Relaxed surfaces of TlBiO3 (Pca21)

Miller indices refer to the conventional cell with roughly a = 10.6 Å, b = 5.6 Å, c = 5.6 Å. A slab's termination, or an adsorbate's site, needn't be the most stable one. Unless it was free, the lattice is the bulk crystal's, which may come from another functional.

A (100) slab (4 Bi, 12 O and 4 Tl atoms), relaxed in r2SCAN+rVV10:
20
Lattice="5.5752 0 0 0 5.5063 0 0 0 25.4306" pbc="T T F"
O 4.707 1.703 7.759
Bi 3.109 2.576 8.873
Tl 5.494 0.263 9.016
O 2.005 0.546 9.416
O 4.436 4.161 9.901
O 4.123 1.564 10.468
O 1.901 3.44 10.829
Bi 2.733 5.379 11.32
Tl 0.005 2.824 11.479
O 0.809 0.733 12.084
O 4.767 3.487 13.346
Tl 5.57 0.071 13.952
Bi 2.842 2.626 14.11
O 3.674 0.687 14.601
O 1.452 4.317 14.962
O 1.14 1.407 15.53
O 3.57 3.299 16.014
Tl 0.081 3.016 16.414
Bi 2.466 5.329 16.557
O 0.868 4.456 17.672

A (201) slab (12 Bi, 36 O and 12 Tl atoms), relaxed in r2SCAN+rVV10 with the first 20 atoms held:
60
Lattice="5.5752 0 0 0 15.171 0 0 0 24.4885" pbc="T T F"
O 4.548 1.376 11.017
O 1.027 8.962 11.017
Tl 5.567 3.301 11.441
O 3.704 4.406 11.444
O 1.26 5.361 11.392
Tl 5.567 7.121 11.412
Tl 0.008 10.887 11.441
O 1.871 11.991 11.444
O 4.315 12.946 11.392
Tl 0.008 14.707 11.412
O 3.704 7.183 12.515
O 1.871 14.769 12.515
Bi 2.662 5.363 13.162
Bi 2.914 12.948 13.162
O 1.027 3.006 13.3
O 4.548 10.592 13.3
Bi 2.914 1.365 13.378
Bi 2.662 8.95 13.378
O 1.26 7.184 13.471
O 4.315 14.769 13.471
O 0.596 4.925 7.145
O 4.979 12.51 7.145
O 1.102 1.098 7.623
O 4.473 8.683 7.623
Tl 5.439 6.786 7.739
Tl 0.137 14.372 7.739
Tl 0.039 2.982 7.766
Tl 5.536 10.568 7.766
O 3.599 2.877 8.465
O 1.976 10.462 8.465
O 1.809 7.152 8.646
O 3.767 14.738 8.646
Bi 2.69 1.191 9.446
Bi 2.886 8.777 9.446
Bi 2.638 4.989 9.506
Bi 2.937 12.574 9.506
O 1.163 3.216 9.681
O 4.395 6.535 9.675
O 4.413 10.801 9.681
O 1.18 14.12 9.675
O 4.349 1.788 15.156
Tl 0.012 7.328 15.24
O 1.226 9.374 15.156
Tl 5.564 14.914 15.24
O 1.844 0.882 15.263
Tl 0.256 3.397 15.305
O 4.576 5.334 15.271
O 3.731 8.467 15.263
Tl 5.319 10.983 15.305
O 1 12.919 15.271
O 2.215 3.731 16.129
O 3.361 11.316 16.129
Bi 3.221 1.516 16.944
O 1.314 7.226 16.936
Bi 2.355 9.102 16.944
O 4.261 14.811 16.936
Bi 3.472 5.054 17.065
Bi 2.103 12.639 17.065
O 4.69 3.362 17.323
O 0.885 10.947 17.323

A (210) slab (12 Bi, 36 O and 12 Tl atoms), relaxed in r2SCAN+rVV10 with the first 20 atoms held:
60
Lattice="5.5063 0 0 0 15.2714 0 0 0 24.3533" pbc="T T F"
O 4.23 11.976 11.039
O 0.819 3.594 11.137
Tl 2.768 6.246 11.244
Bi 2.695 10.25 11.247
O 1.477 12.151 11.226
Tl 2.768 13.894 11.233
O 1.079 0.061 11.279
Bi 2.695 2.431 11.419
O 3.832 8.063 11.671
O 3.572 4.368 11.964
O 0.819 9.892 12.389
O 1.079 6.197 12.683
Bi 5.448 11.829 12.934
Tl 0.015 0.366 13.12
O 4.23 2.109 13.127
Bi 5.448 4.009 13.106
Tl 0.015 8.014 13.109
O 3.832 14.199 13.074
O 3.572 10.666 13.216
O 1.477 2.284 13.314
O 4.14 1.001 7.233
O 0.596 7.532 7.28
Bi 2.59 14.502 7.435
Tl 2.886 2.693 7.522
O 1.55 4.298 7.587
Bi 2.418 6.465 7.57
Tl 2.545 10.39 7.8
O 3.448 12.217 7.82
O 1.503 1.076 7.869
O 3.299 8.505 8.236
O 0.521 10.367 8.474
O 0.702 14.022 8.484
Bi 5.304 8.095 9.12
Bi 5.332 0.714 9.155
O 4.116 6.189 9.248
Tl 5.308 12.273 9.196
O 4.064 3.01 9.345
Tl 0.048 4.528 9.292
O 3.565 14.522 9.319
O 1.421 6.312 9.509
O 4.175 7.948 14.844
O 1.311 11.25 15.009
O 0.812 15.009 15.035
O 1.363 8.071 15.105
Tl 2.801 9.732 15.061
Tl 2.555 1.986 15.157
Bi 2.551 6.164 15.233
Bi 2.579 13.545 15.198
O 3.456 0.238 15.869
O 3.274 3.892 15.88
O 0.546 5.755 16.118
O 0.695 2.043 16.533
O 4.257 13.184 16.484
Tl 5.298 3.869 16.553
Bi 5.171 7.795 16.783
O 4.303 9.962 16.767
Tl 0.133 11.566 16.831
Bi 5.344 15.029 16.919
O 3.349 6.727 17.074
O 1.386 13.259 17.121
